Relaxed structures from a DFT study of these cases:
- the reaction O-H* + Hf(NMe2)4 → O-Hf(NMe2)3* + HNMe2 (Hf(NMe2)4 = tetrakis(dimethylamido)hafnium) at a full inhibitor layer of acetic acid (bound by AcOH + OH* → C2H3O2* + H2O; 5.6 per nm²), less one molecule per cell, on Cu2O(100) with 5.6 bridging OH per nm² (a model of copper's native oxide)
- the reaction Hf(NMe2)4 → Hf(NMe2)3* + NMe2* (Hf(NMe2)4 = tetrakis(dimethylamido)hafnium) at a full inhibitor layer of acetic acid (bound by AcOH + OH* → C2H3O2* + H2O; 5.6 per nm²), less one molecule per cell, on Cu2O(100) with 5.6 bridging OH per nm² (a model of copper's native oxide)
- the reaction [C2H3O2]* + Hf(NMe2)4 → NMe2* + [C2H3O2]Hf(NMe2)3* (Hf(NMe2)4 = tetrakis(dimethylamido)hafnium) at a full inhibitor layer of acetic acid (bound by AcOH + OH* → C2H3O2* + H2O; 5.6 per nm²), less one molecule per cell, on Cu2O(100) with 5.6 bridging OH per nm² (a model of copper's native oxide)
- tetrakis(dimethylamido)hafnium adsorbed on a full inhibitor layer of acetic acid (bound by AcOH + OH* → C2H3O2* + H2O; 5.6 per nm²), less one molecule per cell, on Cu2O(100) with 5.6 bridging OH per nm² (a model of copper's native oxide)
- the reaction [C2H3O2]* + Hf(NMe2)4 → NMe2* + [C2H3O2]Hf(NMe2)3* (Hf(NMe2)4 = tetrakis(dimethylamido)hafnium) at a full inhibitor layer of acetic acid (bound by AcOH + OH* → C2H3O2* + H2O; 5.6 per nm²) on Cu2O(100) with 5.6 bridging OH per nm² (a model of copper's native oxide)
- tetrakis(dimethylamido)hafnium adsorbed on a full inhibitor layer of acetic acid (bound by AcOH + OH* → C2H3O2* + H2O; 5.6 per nm²) on Cu2O(100) with 5.6 bridging OH per nm² (a model of copper's native oxide)
- the reaction Hf(NMe2)4 → Hf(NMe2)3* + NMe2* (Hf(NMe2)4 = tetrakis(dimethylamido)hafnium) at a full inhibitor layer of acetic acid (bound by AcOH + OH* → C2H3O2* + H2O; 5.6 per nm²) on Cu2O(100) with 5.6 bridging OH per nm² (a model of copper's native oxide)

They can include metastable forms and reference structures, such as a clean host or a free molecule. Learned potentials proposed many of the starting structures, and made any amorphous part.

A slab (C22Cu64H54HfN4O47), relaxed in r2SCAN+rVV10 with the first 56 atoms held:
192
Lattice="11.9648 0 0 0 11.9648 0 0 0 30" pbc="T T F"
H 2.984 0.804 6.008
H 8.967 0.816 6.012
H 5.975 3.802 6.002
H 11.955 3.81 6.005
H 2.991 6.791 6.003
H 8.97 6.787 6
H 5.982 9.79 6.003
H 11.963 9.783 6.015
O 5.976 2.989 6.521
O 11.957 2.994 6.521
O 2.989 5.976 6.522
O 8.971 5.975 6.521
O 5.98 8.975 6.521
O 11.962 8.967 6.53
O 2.984 11.954 6.526
O 8.966 11.963 6.525
Cu 1.565 0.014 7.71
Cu 4.402 0.014 7.711
Cu 7.549 0.019 7.712
Cu 10.384 0.017 7.71
Cu 1.411 3.013 7.706
Cu 4.558 3.011 7.706
Cu 7.394 3.013 7.707
Cu 10.54 3.014 7.707
Cu 1.57 6.001 7.707
Cu 4.406 5.999 7.709
Cu 7.552 5.999 7.706
Cu 10.388 6.001 7.708
Cu 1.416 8.988 7.714
Cu 4.563 8.997 7.707
Cu 7.397 8.995 7.708
Cu 10.542 8.988 7.713
O 5.975 0.001 8.656
O 2.984 2.989 8.651
O 8.967 2.991 8.653
O 5.98 5.982 8.652
O 11.962 5.983 8.652
O 2.992 8.972 8.655
O 8.968 8.971 8.656
O 11.957 11.963 8.655
Cu 2.983 1.487 9.713
Cu 5.978 1.505 9.71
Cu 8.969 1.488 9.714
Cu 11.959 1.503 9.708
Cu 2.985 4.491 9.708
Cu 5.98 4.481 9.716
Cu 8.97 4.493 9.71
Cu 11.96 4.482 9.714
Cu 2.989 7.469 9.715
Cu 5.978 7.486 9.708
Cu 8.969 7.469 9.718
Cu 11.961 7.485 9.71
Cu 2.986 10.476 9.71
Cu 5.977 10.463 9.717
Cu 8.969 10.476 9.71
Cu 11.958 10.46 9.715
O 0.039 2.986 10.784
O 6.058 3.001 10.805
O 2.985 5.978 10.788
O 8.918 5.976 10.795
O 5.992 8.972 10.772
O 11.937 8.971 10.79
O 3.06 11.959 10.801
O 8.809 11.96 10.789
Cu 1.554 2.876 11.834
Cu 4.501 2.998 11.797
Cu 1.447 6.072 11.795
Cu 7.465 8.919 11.829
Cu 1.508 9.036 11.788
Cu 4.522 9.043 11.832
Cu 10.414 8.957 11.815
Cu 10.32 11.9 11.826
Cu 4.514 0.322 11.897
Cu 7.578 3.042 11.862
Cu 10.51 3.03 11.858
Cu 4.454 5.854 11.898
Cu 7.462 5.864 11.924
Cu 10.403 6.006 11.872
Cu 1.553 11.891 11.868
Cu 7.442 0.227 12.02
O 3.015 9.198 12.818
O 11.899 11.823 12.762
O 3.051 2.777 12.9
O 11.929 6.084 12.89
O 8.928 8.963 12.88
O 5.953 0.657 13.035
O 9.054 2.998 12.958
O 5.951 5.787 12.959
Cu 0.063 4.388 13.619
Cu 2.937 7.523 13.584
Cu 8.873 10.744 13.608
Cu 9.208 1.237 13.725
Cu 0.099 1.418 13.71
Cu 2.765 4.404 13.705
Cu 2.843 1.1 13.85
Cu 5.65 7.441 13.784
Cu 8.823 7.369 13.762
Cu 11.57 10.417 13.906
Cu 11.585 7.535 13.951
Cu 2.426 10.469 14.026
Cu 8.777 4.443 14.096
Cu 5.168 11.454 14.202
Cu 6.681 1.831 14.307
Cu 5.804 4.827 14.549
O 2.527 6.005 14.637
O 0.156 2.919 14.813
O 8.598 6.063 15.075
O 11.315 8.982 15.077
O 5.483 8.485 15.304
O 8.381 10.793 15.493
O 9.491 0.754 15.575
H 3.479 3.592 15.626
O 4.57 10.501 15.639
O 1.733 10.894 15.692
O 2.621 0.974 15.762
O 7.489 2.643 15.791
C 11.262 3.052 15.832
O 10.402 3.919 15.799
C 2.035 6.39 15.809
H 8.344 2.189 15.893
H 4.721 2.385 15.877
C 4.91 9.345 16.024
O 2.057 7.575 16.102
C 8.922 11.724 16.143
H 4.3 6.199 16.199
H 8.834 8.357 16.222
C 4.325 3.319 16.28
N 5.374 4.341 16.333
C 8.207 6.289 16.298
C 2.112 11.926 16.317
H 6.063 0.729 16.42
C 11.261 9.199 16.398
H 1.817 4.343 16.46
H 0.359 5.338 16.54
H 7.14 8.069 16.513
H 11.705 1.145 16.674
C 1.442 5.336 16.691
H 10.951 7.089 16.755
C 8.142 7.707 16.754
O 11.191 10.325 16.836
C 4.838 5.585 16.923
C 11.52 2.166 17.001
O 7.864 5.374 17.044
H 3.907 3.105 17.274
H 5.655 6.193 17.306
C 11.287 7.985 17.276
H 4.652 0.477 17.45
C 4.587 8.998 17.447
C 5.746 0.564 17.454
H 0.455 2.531 17.505
H 3.599 8.528 17.45
H 0.355 7.835 17.588
C 8.869 11.729 17.635
H 10.665 2.209 17.673
H 1.631 5.585 17.734
Hf 7.014 3.464 17.793
H 4.169 5.368 17.76
H 8.287 7.759 17.831
H 6.146 11.547 17.753
C 1.948 11.908 17.807
H 9.965 5.078 17.949
H 5.302 8.285 17.851
H 9.85 0.003 18.036
H 8.171 0.548 17.955
H 8.539 10.763 18.009
H 4.556 9.896 18.06
H 0.94 11.574 18.056
H 2.166 0.915 18.243
H 10.675 8.166 18.158
H 2.641 11.168 18.212
N 6.2 1.619 18.328
N 8.896 3.446 18.744
C 9.922 4.462 18.842
H 10.919 4.014 18.982
H 4.218 3.309 19.426
N 6.028 4.371 19.393
C 5.898 1.22 19.691
H 9.767 5.12 19.716
H 7.642 5.684 19.697
H 4.827 0.993 19.816
H 4.054 5.036 19.804
H 6.046 6.447 19.839
H 8.321 1.752 19.873
C 9.029 2.577 19.903
C 4.706 4.151 19.92
H 6.445 0.302 19.966
H 10.041 2.14 19.96
C 6.62 5.521 20.04
H 6.163 2.002 20.401
H 8.869 3.125 20.847
H 4.73 3.935 21.002
H 6.647 5.405 21.136

A slab (C14Cu64H30O47), relaxed in r2SCAN+rVV10 with the first 56 atoms held:
155
Lattice="11.9648 0 0 0 11.9648 0 0 0 25" pbc="T T F"
H 2.984 0.804 6.008
H 8.967 0.816 6.012
H 5.975 3.802 6.002
H 11.955 3.81 6.005
H 2.991 6.791 6.003
H 8.97 6.787 6
H 5.982 9.79 6.003
H 11.963 9.783 6.015
O 5.976 2.989 6.521
O 11.957 2.994 6.521
O 2.989 5.976 6.522
O 8.971 5.975 6.521
O 5.98 8.975 6.521
O 11.962 8.967 6.53
O 2.984 11.954 6.526
O 8.966 11.963 6.525
Cu 1.565 0.014 7.71
Cu 4.402 0.014 7.711
Cu 7.549 0.019 7.712
Cu 10.384 0.017 7.71
Cu 1.411 3.013 7.706
Cu 4.558 3.011 7.706
Cu 7.394 3.013 7.707
Cu 10.54 3.014 7.707
Cu 1.57 6.001 7.707
Cu 4.406 5.999 7.708
Cu 7.552 5.999 7.706
Cu 10.388 6.001 7.708
Cu 1.416 8.988 7.714
Cu 4.563 8.997 7.707
Cu 7.397 8.995 7.708
Cu 10.542 8.988 7.713
O 5.975 0.001 8.656
O 2.984 2.989 8.651
O 8.967 2.991 8.653
O 5.98 5.982 8.652
O 11.962 5.983 8.652
O 2.992 8.972 8.655
O 8.968 8.971 8.656
O 11.957 11.963 8.655
Cu 2.983 1.487 9.713
Cu 5.978 1.505 9.71
Cu 8.969 1.488 9.714
Cu 11.959 1.503 9.708
Cu 2.985 4.491 9.708
Cu 5.98 4.481 9.716
Cu 8.97 4.493 9.71
Cu 11.96 4.482 9.714
Cu 2.989 7.469 9.715
Cu 5.978 7.486 9.708
Cu 8.969 7.469 9.718
Cu 11.961 7.485 9.71
Cu 2.986 10.476 9.71
Cu 5.977 10.463 9.717
Cu 8.969 10.476 9.71
Cu 11.958 10.46 9.715
O 5.872 2.997 10.787
O 11.946 2.994 10.791
O 2.935 5.974 10.791
O 9.033 5.973 10.784
O 6.065 8.974 10.797
O 11.901 8.972 10.794
O 3.068 11.957 10.79
O 8.984 11.958 10.782
Cu 7.387 2.942 11.823
Cu 7.519 5.936 11.816
Cu 4.439 5.956 11.842
Cu 1.468 8.949 11.802
Cu 4.514 8.906 11.766
Cu 1.58 0.036 11.858
Cu 4.533 0.05 11.905
Cu 10.47 0.022 11.853
Cu 7.56 0.07 11.936
Cu 10.45 2.905 11.863
Cu 1.426 2.98 11.929
Cu 4.389 3.003 11.891
Cu 1.486 5.947 11.919
Cu 10.497 5.959 11.889
Cu 7.573 8.938 11.854
Cu 10.448 8.971 11.924
O 0.04 0.154 12.845
O 8.898 2.691 12.834
O 5.989 5.965 12.824
O 3.005 8.856 12.799
O 6.037 0.33 12.921
O 2.913 2.963 13
O 11.961 5.936 12.998
O 8.984 8.964 13.017
Cu 9.044 10.835 13.625
Cu 8.918 4.301 13.71
Cu 3.079 10.428 13.744
Cu 11.779 4.295 13.819
Cu 6.069 7.501 13.804
Cu 0.234 10.554 13.774
Cu 11.861 1.645 13.897
Cu 6.015 4.493 13.902
Cu 3.042 4.552 13.9
Cu 3.042 7.389 13.897
Cu 9.056 7.351 13.866
Cu 0.135 7.508 13.92
Cu 3.146 1.448 14.038
Cu 5.867 1.86 13.958
Cu 9.001 1.351 14.143
Cu 6.688 11.471 14.418
O 6.15 9.038 14.773
O 9.003 5.765 14.855
O 0.381 9.062 14.877
O 3.398 11.807 14.952
O 3.087 5.976 15.114
O 11.762 2.997 15.199
O 6.001 3.204 15.211
O 9.832 10.682 15.417
H 5.21 3.398 15.747
O 9.292 0.831 15.91
O 1.798 2.298 15.919
C 6.673 9.393 15.88
C 0.841 3.04 16.039
O 6.98 10.608 16.05
C 9.209 5.676 16.179
C 0.528 9.377 16.175
C 3.795 11.402 16.163
C 9.668 11.624 16.235
C 3.692 5.784 16.29
H 9.634 3.589 16.364
O 3.826 10.216 16.432
H 7.927 3.985 16.466
O 0.709 10.527 16.506
O 4.091 4.68 16.616
H 3.875 7.917 16.637
H 5.202 0.902 16.748
H 0.922 7.346 16.703
H 6.611 7.428 16.727
C 8.925 4.323 16.759
H 0.248 4.959 16.808
O 9.579 6.638 16.817
C 6.955 8.429 16.978
C 4.233 0.525 17.092
H 3.525 1.354 17.078
C 0.409 8.219 17.11
C 0.687 4.023 17.16
C 3.771 6.98 17.185
H 11.318 7.949 17.197
H 8.032 8.399 17.151
H 1.649 4.193 17.635
C 9.922 11.387 17.693
H 9.01 4.362 17.842
H 2.84 7.039 17.754
H 11.958 3.601 17.892
H 4.582 6.847 17.895
H 6.47 8.78 17.891
H 10.069 10.329 17.893
H 10.824 11.928 17.985
H 4.349 0.122 18.095
H 0.808 8.484 18.086
H 9.083 11.776 18.269

A slab (C22Cu64H54HfN4O47), relaxed in r2SCAN+rVV10 with the first 56 atoms held:
192
Lattice="11.9648 0 0 0 11.9648 0 0 0 30" pbc="T T F"
H 2.984 0.804 6.008
H 8.967 0.816 6.012
H 5.975 3.802 6.002
H 11.955 3.81 6.005
H 2.991 6.791 6.003
H 8.97 6.787 6
H 5.982 9.79 6.003
H 11.963 9.783 6.015
O 5.976 2.989 6.521
O 11.957 2.994 6.521
O 2.989 5.976 6.522
O 8.971 5.975 6.521
O 5.98 8.975 6.521
O 11.962 8.967 6.53
O 2.984 11.954 6.526
O 8.966 11.963 6.525
Cu 1.565 0.014 7.71
Cu 4.402 0.014 7.711
Cu 7.549 0.019 7.712
Cu 10.384 0.017 7.71
Cu 1.411 3.013 7.706
Cu 4.558 3.011 7.706
Cu 7.394 3.013 7.707
Cu 10.54 3.014 7.707
Cu 1.57 6.001 7.707
Cu 4.406 5.999 7.709
Cu 7.552 5.999 7.706
Cu 10.388 6.001 7.708
Cu 1.416 8.988 7.714
Cu 4.563 8.997 7.707
Cu 7.397 8.995 7.708
Cu 10.542 8.988 7.713
O 5.975 0.001 8.656
O 2.984 2.989 8.651
O 8.967 2.991 8.653
O 5.98 5.982 8.652
O 11.962 5.983 8.652
O 2.992 8.972 8.655
O 8.968 8.971 8.656
O 11.957 11.963 8.655
Cu 2.983 1.487 9.713
Cu 5.978 1.505 9.71
Cu 8.969 1.488 9.714
Cu 11.959 1.503 9.708
Cu 2.985 4.491 9.708
Cu 5.98 4.481 9.716
Cu 8.97 4.493 9.71
Cu 11.96 4.482 9.714
Cu 2.989 7.469 9.715
Cu 5.978 7.486 9.708
Cu 8.969 7.469 9.718
Cu 11.961 7.485 9.71
Cu 2.986 10.476 9.71
Cu 5.977 10.463 9.717
Cu 8.969 10.476 9.71
Cu 11.958 10.46 9.715
O 0.1 2.995 10.783
O 5.873 2.992 10.78
O 3.076 5.976 10.782
O 8.94 5.981 10.788
O 0.065 8.971 10.79
O 5.918 8.968 10.79
O 3.026 11.963 10.81
O 8.866 11.953 10.798
Cu 7.469 2.948 11.692
Cu 1.495 0.104 11.849
Cu 10.389 0.076 11.827
Cu 10.515 2.962 11.777
Cu 1.585 5.965 11.836
Cu 10.49 5.992 11.778
Cu 7.46 8.989 11.794
Cu 10.497 9.055 11.797
Cu 4.408 2.901 11.898
Cu 4.53 6.139 11.893
Cu 7.452 6.159 11.862
Cu 1.526 9.13 11.899
Cu 4.409 9.078 11.853
Cu 4.507 11.79 11.931
Cu 1.53 2.927 11.961
Cu 7.436 11.743 11.976
O 8.965 2.866 12.74
O 11.908 0.287 12.844
O 0.048 5.945 12.814
O 8.976 9.117 12.824
O 5.996 6.317 12.987
O 2.986 9.316 13.007
O 2.995 2.778 13.064
O 5.946 11.502 13.054
Cu 8.835 1.084 13.573
Cu 6.145 1.327 13.573
Cu 8.961 4.507 13.551
Cu 6.128 4.582 13.598
Cu 11.739 4.309 13.651
Cu 9.107 7.522 13.731
Cu 0.004 7.567 13.656
Cu 3.531 1.109 13.826
Cu 2.996 7.632 13.763
Cu 5.861 7.997 13.776
Cu 11.74 10.662 13.772
Cu 11.865 1.798 13.93
Cu 3.139 4.414 13.884
Cu 8.921 10.515 14.051
Cu 2.539 10.778 14.063
O 6.391 2.965 14.459
O 9.014 5.952 14.737
O 11.807 9.066 14.737
H 7.29 2.947 14.819
O 3.215 6.051 14.778
Cu 5.03 11.487 14.878
O 5.715 9.398 15.035
O 11.637 3.185 15.212
O 1.605 11.918 15.226
O 9.399 1.243 15.435
H 4.628 2.411 15.805
O 1.83 3.484 15.775
O 8.837 11.082 15.815
H 6.701 7.103 15.871
C 0.643 3.559 16.049
C 3.737 6.344 15.974
H 0.321 6.939 16.009
C 9.21 5.854 16.059
C 11.853 9.046 16.085
C 9.232 0.254 16.207
H 6.747 1.354 16.153
H 3.116 1.591 16.202
H 9.259 3.705 16.196
H 5.067 4.692 16.17
C 5.906 9.066 16.275
O 3.751 7.499 16.358
C 4.148 1.725 16.513
H 7.672 4.441 16.469
C 1.724 11.725 16.499
N 4.856 0.442 16.598
C 6.797 7.912 16.601
H 7.831 8.269 16.569
C 8.745 4.555 16.656
O 9.688 6.766 16.695
C 0.464 7.798 16.667
O 11.52 10.018 16.724
H 0.075 1.077 16.797
C 4.292 5.198 16.755
H 1.538 7.969 16.788
C 6.256 0.741 16.92
H 3.509 4.458 16.927
O 2.518 10.893 16.978
H 6.815 11.78 17.033
H 11.539 4.996 17.219
O 5.443 9.744 17.198
C 0.873 0.618 17.375
C 0.142 4.074 17.366
H 4.127 2.232 17.484
H 6.588 7.55 17.605
H 0.018 7.604 17.638
C 9.477 0.433 17.674
H 8.921 4.557 17.729
H 4.702 5.557 17.696
H 1.515 1.379 17.827
H 11.428 3.348 17.815
H 6.326 1.297 17.866
H 9.994 1.369 17.867
H 0.978 4.268 18.035
H 10.047 11.548 18.046
H 0.459 0.014 18.177
H 8.521 0.441 18.197
H 7.426 10.208 18.422
Hf 4.215 11 18.483
H 1.292 9.662 18.733
H 1.74 7.997 19.131
H 5.042 1.91 19.429
C 1.882 9.05 19.416
N 3.278 9.408 19.391
C 7.198 10.344 19.479
N 3.388 0.613 19.56
H 3.478 2.738 19.592
H 3.9 7.421 19.729
N 5.916 10.98 19.689
C 4.057 1.848 19.897
H 8.012 10.935 19.927
H 7.251 9.349 19.959
H 5.097 8.664 20.148
H 1.502 1.318 20.237
C 4.032 8.431 20.152
H 1.668 11.52 20.16
C 2.203 0.478 20.381
H 1.457 9.154 20.429
H 4.212 1.936 20.984
C 5.801 11.29 21.105
H 3.697 8.384 21.2
H 4.817 11.69 21.343
H 6.562 0.053 21.427
H 2.457 0.464 21.454
H 5.951 10.388 21.721

A slab (C22Cu64H54HfN4O47), relaxed in r2SCAN+rVV10 with the first 56 atoms held:
192
Lattice="11.9648 0 0 0 11.9648 0 0 0 30" pbc="T T F"
H 2.984 0.804 6.008
H 8.967 0.816 6.012
H 5.975 3.802 6.002
H 11.955 3.81 6.005
H 2.991 6.791 6.003
H 8.97 6.787 6
H 5.982 9.79 6.003
H 11.963 9.783 6.015
O 5.976 2.989 6.521
O 11.957 2.994 6.521
O 2.989 5.976 6.522
O 8.971 5.975 6.521
O 5.98 8.975 6.521
O 11.962 8.967 6.53
O 2.984 11.954 6.526
O 8.966 11.963 6.525
Cu 1.565 0.014 7.71
Cu 4.402 0.014 7.711
Cu 7.549 0.019 7.712
Cu 10.384 0.017 7.71
Cu 1.411 3.013 7.706
Cu 4.558 3.011 7.706
Cu 7.394 3.013 7.707
Cu 10.54 3.014 7.707
Cu 1.57 6.001 7.707
Cu 4.406 5.999 7.709
Cu 7.552 5.999 7.706
Cu 10.388 6.001 7.708
Cu 1.416 8.988 7.714
Cu 4.563 8.997 7.707
Cu 7.397 8.995 7.708
Cu 10.542 8.988 7.713
O 5.975 0.001 8.656
O 2.984 2.989 8.651
O 8.967 2.991 8.653
O 5.98 5.982 8.652
O 11.962 5.983 8.652
O 2.992 8.972 8.655
O 8.968 8.971 8.656
O 11.957 11.963 8.655
Cu 2.983 1.487 9.713
Cu 5.978 1.505 9.71
Cu 8.969 1.488 9.714
Cu 11.959 1.503 9.708
Cu 2.985 4.491 9.708
Cu 5.98 4.481 9.716
Cu 8.97 4.493 9.71
Cu 11.96 4.482 9.714
Cu 2.989 7.469 9.715
Cu 5.978 7.486 9.708
Cu 8.969 7.469 9.718
Cu 11.961 7.485 9.71
Cu 2.986 10.476 9.71
Cu 5.977 10.463 9.717
Cu 8.969 10.476 9.71
Cu 11.958 10.46 9.715
O 3.016 0.002 10.818
O 0.115 2.994 10.79
O 5.896 2.997 10.766
O 3.07 5.975 10.779
O 8.93 5.976 10.784
O 0.043 8.968 10.787
O 5.95 8.971 10.785
O 8.828 11.951 10.819
Cu 7.456 2.835 11.706
Cu 10.529 2.897 11.777
Cu 1.58 5.926 11.83
Cu 10.474 5.928 11.771
Cu 7.474 9.001 11.811
Cu 10.487 9.02 11.811
Cu 4.441 9.086 11.831
Cu 10.345 0.024 11.86
Cu 1.486 0.062 11.855
Cu 1.564 2.943 11.948
Cu 4.46 2.864 11.897
Cu 4.528 6.129 11.879
Cu 7.451 6.137 11.859
Cu 1.52 9.088 11.871
Cu 7.385 11.79 12.002
Cu 4.447 11.877 12.005
O 8.964 2.699 12.722
O 11.893 0.168 12.849
O 0.034 5.859 12.794
O 8.98 9.021 12.854
O 5.994 6.315 12.966
O 2.995 9.237 12.955
O 3.045 2.819 13.051
O 5.898 11.665 13.113
Cu 6.187 1.46 13.625
Cu 8.96 4.329 13.576
Cu 6.113 4.618 13.647
Cu 11.767 4.259 13.685
Cu 9.124 7.405 13.735
Cu 0.028 7.468 13.653
Cu 2.994 7.58 13.751
Cu 5.864 7.989 13.764
Cu 11.813 10.543 13.768
Cu 11.912 1.728 13.871
Cu 3.2 4.46 13.869
Cu 9.261 1.384 14.009
Cu 2.699 10.738 13.996
Cu 2.592 1.338 14.098
Cu 9.017 10.312 14.165
O 6.454 3.059 14.558
O 9.05 5.807 14.716
O 11.91 8.958 14.746
O 3.183 6.051 14.841
O 5.754 9.365 15.039
Cu 5.243 11.613 14.984
O 11.737 3.098 15.201
O 1.891 11.927 15.241
H 5.894 2.995 15.344
O 9.812 0.935 15.728
H 4.371 2.226 15.682
O 1.937 3.134 15.792
H 6.684 7.035 15.819
O 9.007 10.825 15.93
C 0.764 3.384 16.039
C 9.245 5.71 16.041
C 3.695 6.377 16.032
H 0.168 6.822 16.058
C 0.054 8.965 16.082
H 7.131 1.358 16.152
H 9.538 3.598 16.252
H 7.863 4.1 16.308
C 6.011 9.042 16.262
H 5.174 4.933 16.45
O 3.737 7.542 16.378
C 9.52 11.873 16.411
C 2.068 11.74 16.534
C 8.87 4.379 16.627
C 6.816 7.821 16.568
H 7.873 8.109 16.564
N 5.215 0.541 16.739
C 4.489 1.807 16.697
O 9.672 6.645 16.681
C 0.448 7.661 16.693
O 11.864 9.995 16.701
H 3.538 4.385 16.81
H 1.535 7.682 16.801
H 0.288 0.898 16.885
C 4.207 5.243 16.862
O 2.937 10.974 16.949
C 6.642 0.808 16.971
H 3.477 1.708 17.084
H 7.155 11.822 17.084
H 11.675 4.886 17.155
O 5.682 9.777 17.204
H 4.976 2.567 17.321
C 0.317 3.996 17.332
C 1.14 0.513 17.44
H 6.57 7.45 17.562
H 8.931 4.425 17.712
H 11.96 7.558 17.675
H 1.686 1.322 17.93
H 6.798 1.389 17.894
H 11.645 3.28 17.858
H 4.357 5.574 17.887
C 9.757 11.925 17.888
H 1.174 4.247 17.952
H 10.285 0.87 18.164
H 10.318 11.044 18.194
H 0.805 11.794 18.217
H 1.805 9.471 18.263
H 8.794 11.903 18.399
H 7.532 9.712 18.62
Hf 4.595 11.07 18.566
H 2.289 7.924 18.978
C 2.228 9.011 19.151
H 5.294 2.057 19.362
H 3.68 2.795 19.42
N 3.522 9.558 19.471
N 3.727 0.674 19.627
C 7.379 10.03 19.649
C 4.308 1.982 19.827
N 6.289 10.985 19.767
H 1.513 9.152 19.982
H 8.322 10.457 20.017
H 1.817 1.313 20.308
H 7.197 9.128 20.26
H 2.105 11.524 20.363
C 2.576 0.532 20.497
H 4.1 7.794 20.486
C 4.024 8.882 20.653
H 4.441 2.202 20.898
H 5.006 9.251 20.94
C 6.364 11.58 21.09
H 7.29 0.198 21.218
H 5.514 0.267 21.28
H 3.344 9.02 21.51
H 2.859 0.628 21.558
H 6.374 10.808 21.878
